Relaxed surfaces of AlPd4Cu5 (R-3m)

Miller indices refer to the conventional cell with roughly a = 4.2 Å, c = 25.5 Å. A slab's termination, or an adsorbate's site, needn't be the most stable one. Unless it was free, the lattice is the bulk crystal's, which may come from another functional.

A (0 1 -1 20) slab (9 Al, 45 Cu and 36 Pd atoms), relaxed in r2SCAN+rVV10:
90
Lattice="4.1764 0 0 0 25.5753 0 0 0 24.1128" pbc="T T F"
Cu 0 5.244 7.143
Cu 0 0.049 7.323
Pd 0 7.835 7.305
Pd 0 2.673 7.357
Al 0 10.382 7.395
Pd 0 12.848 7.364
Cu 0 15.492 7.446
Pd 0 18.019 7.381
Cu 0 20.545 7.386
Cu 0 23.052 7.488
Cu 2.088 1.544 8.209
Cu 2.088 21.93 8.243
Al 2.088 6.833 8.266
Pd 2.088 24.572 8.346
Pd 2.088 4.304 8.378
Pd 2.088 9.408 8.385
Pd 2.088 14.465 8.424
Cu 2.088 16.964 8.386
Cu 2.088 19.462 8.392
Cu 2.088 11.94 8.452
Al 0 3.487 9.623
Pd 0 6.021 9.553
Cu 0 23.936 9.638
Pd 0 0.924 9.68
Cu 0 8.643 9.745
Cu 0 13.746 9.717
Cu 0 16.27 9.701
Cu 0 18.802 9.666
Pd 0 21.382 9.688
Pd 0 11.181 9.752
Cu 2.088 20.398 10.737
Pd 2.088 2.561 10.776
Pd 2.088 7.683 10.79
Cu 2.088 15.303 10.815
Al 2.088 25.556 10.783
Cu 2.088 5.163 10.891
Cu 2.088 10.244 10.914
Cu 2.088 12.775 10.867
Pd 2.088 17.869 10.856
Pd 2.088 23.009 10.867
Pd 0 4.272 12.018
Cu 0 6.825 11.992
Cu 0 17.004 11.996
Pd 0 24.729 12.041
Cu 0 1.753 12.116
Cu 0 9.379 12.056
Cu 0 11.932 12.121
Pd 0 14.485 12.095
Pd 0 19.604 12.072
Al 0 22.166 12.056
Cu 2.088 5.983 13.246
Cu 2.088 8.513 13.199
Cu 2.088 13.595 13.222
Pd 2.088 21.324 13.246
Pd 2.088 0.888 13.257
Cu 2.088 3.455 13.298
Pd 2.088 11.074 13.323
Pd 2.088 16.197 13.337
Al 2.088 18.776 13.33
Cu 2.088 23.935 13.376
Cu 0 2.487 14.411
Cu 0 5.011 14.396
Pd 0 7.577 14.361
Cu 0 10.115 14.368
Pd 0 17.833 14.433
Pd 0 22.951 14.424
Cu 0 25.531 14.446
Al 0 15.271 14.49
Cu 0 20.397 14.475
Pd 0 12.736 14.56
Cu 2.088 1.793 15.727
Pd 2.088 4.293 15.689
Cu 2.088 6.818 15.661
Pd 2.088 9.35 15.728
Pd 2.088 14.454 15.735
Cu 2.088 24.871 15.721
Al 2.088 11.924 15.847
Pd 2.088 19.761 15.767
Cu 2.088 17.213 15.903
Cu 2.088 22.403 15.87
Cu 0 21.281 16.625
Pd 0 0.739 16.731
Cu 0 3.266 16.667
Pd 0 5.91 16.749
Al 0 8.375 16.718
Cu 0 23.788 16.727
Pd 0 10.922 16.808
Pd 0 16.084 16.755
Cu 0 18.709 16.79
Cu 0 13.514 16.969

A (2 1 -3 13) slab (10 Al, 50 Cu and 40 Pd atoms), relaxed in r2SCAN+rVV10 with the first 38 atoms held:
100
Lattice="10.6484 0 0 2.457 10.773 0 0 0 25.3226" pbc="T T F"
Pd 6.14 10.743 10.566
Cu 3.249 2.497 10.696
Cu 2.867 5.013 10.788
Cu 2.485 7.528 10.881
Pd 12.7 10.056 11.01
Cu 9.909 1.788 11.068
Pd 9.399 4.333 11.252
Al 9.01 6.85 11.349
Pd 8.622 9.367 11.447
Cu 5.655 1.139 11.631
Pd 5.321 3.644 11.689
Cu 4.887 6.171 11.818
Cu 4.505 8.687 11.911
Cu 1.666 0.429 12.003
Pd 1.232 2.957 12.133
Cu 11.547 5.462 12.191
Pd 11.037 8.007 12.375
Al 10.648 10.524 12.472
Pd 7.803 2.268 12.569
Cu 7.293 4.813 12.753
Pd 6.959 7.318 12.811
Cu 6.525 9.845 12.941
Cu 3.686 1.588 13.033
Cu 3.304 4.104 13.126
Pd 2.87 6.631 13.256
Cu 2.537 9.136 13.314
Pd 10.218 0.908 13.498
Al 9.829 3.425 13.595
Pd 9.441 5.942 13.692
Pd 6.14 0.219 13.934
Cu 8.931 8.487 13.876
Cu 5.706 2.746 14.064
Cu 5.324 5.262 14.156
Cu 4.942 7.778 14.249
Cu 1.718 2.037 14.436
Pd 4.508 10.305 14.378
Pd 1.207 4.582 14.62
Al 11.467 7.099 14.717
Cu 3.96 7.82 7.225
Pd 3.659 10.325 7.377
Cu 0.854 2.072 7.541
Cu 10.794 7.159 7.631
Cu 11.181 4.626 7.698
Pd 10.261 9.708 7.745
Cu 7.425 1.465 7.764
Pd 6.919 4.05 7.968
Al 6.543 6.562 8.061
Pd 6.105 9.042 8.097
Cu 3.17 0.885 8.217
Pd 2.83 3.414 8.354
Cu 2.458 6.016 8.371
Cu 9.804 0.288 8.601
Cu 9.029 5.321 8.621
Cu 2.043 8.515 8.573
Pd 9.382 2.793 8.729
Pd 8.569 7.78 8.949
Al 8.137 10.299 8.945
Pd 5.312 1.993 9.157
Cu 4.817 4.548 9.305
Pd 4.51 7 9.474
Cu 4.094 9.509 9.647
Cu 1.254 1.213 9.74
Cu 0.86 3.713 9.829
Pd 11.055 6.277 9.908
Cu 10.726 8.814 9.98
Pd 7.742 0.621 10.143
Al 7.351 3.136 10.213
Pd 7.003 5.669 10.343
Cu 6.49 8.234 10.495
Pd 11.079 9.634 14.815
Cu 8.123 1.452 14.989
Pd 7.764 3.995 15.036
Cu 7.331 6.57 15.122
Cu 6.938 9.066 15.213
Cu 4.085 0.767 15.313
Pd 3.687 3.271 15.485
Cu 3.349 5.772 15.55
Pd 2.843 8.33 15.703
Al 0.02 0.073 15.865
Pd 10.285 2.542 15.998
Pd 9.469 7.497 16.215
Cu 9.796 4.98 16.289
Cu 6.155 1.735 16.386
Cu 9.052 10.003 16.367
Cu 5.784 4.187 16.666
Pd 5.355 6.8 16.677
Cu 5.037 9.336 16.785
Pd 2.06 1.219 16.891
Al 1.64 3.708 16.998
Pd 11.889 6.247 17.047
Pd 8.633 0.56 17.248
Cu 8.075 3.1 17.312
Cu 7.677 5.64 17.257
Cu 11.404 8.785 17.268
Cu 7.349 8.179 17.404
Pd 6.989 10.7 17.579
Cu 4.223 2.42 17.77
Pd 3.611 4.915 17.886
Al 3.282 7.426 17.945
Pd 2.905 9.895 18.08

A (10-11) slab (6 Al, 30 Cu and 24 Pd atoms), relaxed in r2SCAN+rVV10:
60
Lattice="8.3528 0 0 -2.0882 8.6107 0 0 0 25.0237" pbc="T T F"
Cu 2.116 1.479 7.505
Cu 6.257 1.609 7.603
Cu 2.103 3.966 7.55
Pd -0.002 7.571 7.893
Pd 4.203 7.631 7.939
Cu 4.256 5.024 8.303
Cu -0.031 5.003 8.402
Pd 0.08 2.505 8.578
Pd 4.115 2.533 8.622
Al 0.015 0.025 8.806
Al 4.18 0.019 8.797
Pd 2.128 6.094 9.113
Pd 6.263 6.127 9.288
Cu 6.293 3.598 9.497
Cu 2.069 3.615 9.852
Pd 2.101 0.965 10.018
Pd 6.261 1.004 10.03
Cu 0.054 6.956 10.307
Cu 4.154 6.962 10.393
Cu 4.254 4.529 10.741
Cu -0.062 4.538 10.842
Cu 0.027 2.108 11.085
Cu 4.147 2.127 11.124
Pd 2.096 8.145 11.392
Pd 6.27 8.138 11.381
Cu 2.132 5.538 11.669
Cu 6.236 5.569 11.809
Pd 6.286 3.054 12.113
Pd 2.056 3.048 12.267
Al 2.088 0.506 12.512
Al 6.265 0.506 12.512
Pd 0.032 6.575 12.756
Pd 4.155 6.57 12.91
Cu 4.205 4.055 13.215
Cu -0.043 4.086 13.355
Pd -0.008 1.479 13.631
Pd 4.171 1.486 13.643
Cu 2.061 7.516 13.939
Cu 6.294 7.497 13.899
Cu 2.151 5.086 14.182
Cu 6.187 5.095 14.283
Cu 6.287 2.662 14.631
Cu 2.034 2.667 14.717
Pd 2.076 0.048 15.006
Pd 6.268 0.009 14.994
Cu 0.019 6.008 15.172
Cu 4.148 6.025 15.527
Pd 4.178 3.497 15.736
Pd -0.04 3.53 15.911
Al -0.003 0.994 16.226
Al 4.161 0.988 16.218
Pd 2.008 7.118 16.446
Pd 6.326 7.091 16.402
Cu 2.119 4.621 16.622
Cu 6.185 4.599 16.72
Pd 6.238 1.993 17.084
Pd 2.091 2.052 17.13
Cu 4.184 8.014 17.42
Cu -0.015 5.657 17.473
Cu -0.028 8.144 17.518

A (10-17) slab (8 Al, 40 Cu and 32 Pd atoms), relaxed in r2SCAN+rVV10:
80
Lattice="8.3528 0 0 -2.0882 11.9964 0 0 0 24.5621" pbc="T T F"
Cu 0.27 9.324 7.526
Cu 2.471 10.572 7.557
Cu -1.83 10.728 7.702
Pd 0.373 11.961 7.666
Pd 6.514 0.116 7.908
Cu 0.346 1.326 7.906
Cu 4.422 1.483 7.999
Pd 6.573 2.922 8.122
Pd 2.31 2.952 8.241
Al 4.438 4.266 8.39
Al 0.224 4.403 8.415
Pd 2.345 5.761 8.697
Pd 6.422 5.773 8.702
Cu 0.225 7.151 8.735
Cu 4.359 7.363 8.829
Pd 6.555 8.619 9.079
Pd 2.182 8.685 9.214
Cu 4.41 10.012 9.26
Cu 0.125 10.358 9.612
Cu 2.366 11.654 9.699
Cu -2.03 11.752 9.866
Cu 2.293 0.973 9.952
Cu 6.385 1.223 10.139
Pd 0.241 2.504 10.151
Pd 4.256 2.566 10.313
Cu 6.435 3.848 10.462
Cu 2.202 4.006 10.627
Pd 4.337 5.475 10.672
Pd 0.082 5.487 10.75
Al 2.192 6.843 10.99
Al 6.33 6.962 10.986
Pd 0.093 8.305 11.251
Pd 4.184 8.344 11.267
Cu 6.342 9.802 11.356
Cu 2.068 9.944 11.456
Pd 4.258 11.193 11.651
Pd -0.066 11.336 11.892
Cu 4.248 0.646 11.972
Cu -0.071 0.862 12.087
Cu 2.17 2.092 12.189
Cu 6.183 2.271 12.373
Cu 0.071 3.502 12.475
Cu 4.104 3.717 12.59
Pd 6.33 5.024 12.67
Pd 2.007 5.166 12.911
Cu 4.197 6.416 13.106
Cu -0.077 6.557 13.206
Pd 2.08 8.015 13.295
Pd 6.172 8.055 13.311
Al -0.065 9.397 13.576
Al 4.073 9.517 13.572
Pd 6.182 10.873 13.812
Cu 6.15 0.357 13.935
Pd 1.928 10.884 13.89
Cu 1.918 0.515 14.1
Pd 4.097 1.797 14.249
Pd -0.241 1.859 14.411
Cu 1.968 3.14 14.423
Cu 6.06 3.39 14.61
Cu -0.058 4.607 14.696
Cu 3.899 4.705 14.863
Cu 6.14 6.001 14.95
Cu 1.854 6.347 15.302
Pd 4.082 7.675 15.348
Pd -0.29 7.741 15.483
Cu 1.906 8.997 15.733
Cu 6.04 9.208 15.827
Pd -0.158 10.586 15.86
Pd 3.92 10.599 15.865
Al 6.041 11.957 16.147
Al 3.915 0.097 16.172
Pd 6.043 1.411 16.321
Pd 1.78 1.441 16.44
Cu 3.931 2.88 16.563
Cu -0.346 3.037 16.656
Pd 1.839 4.248 16.654
Pd 5.892 4.398 16.896
Cu -0.258 5.631 16.86
Cu 3.794 5.788 17.005
Cu 5.995 7.035 17.036
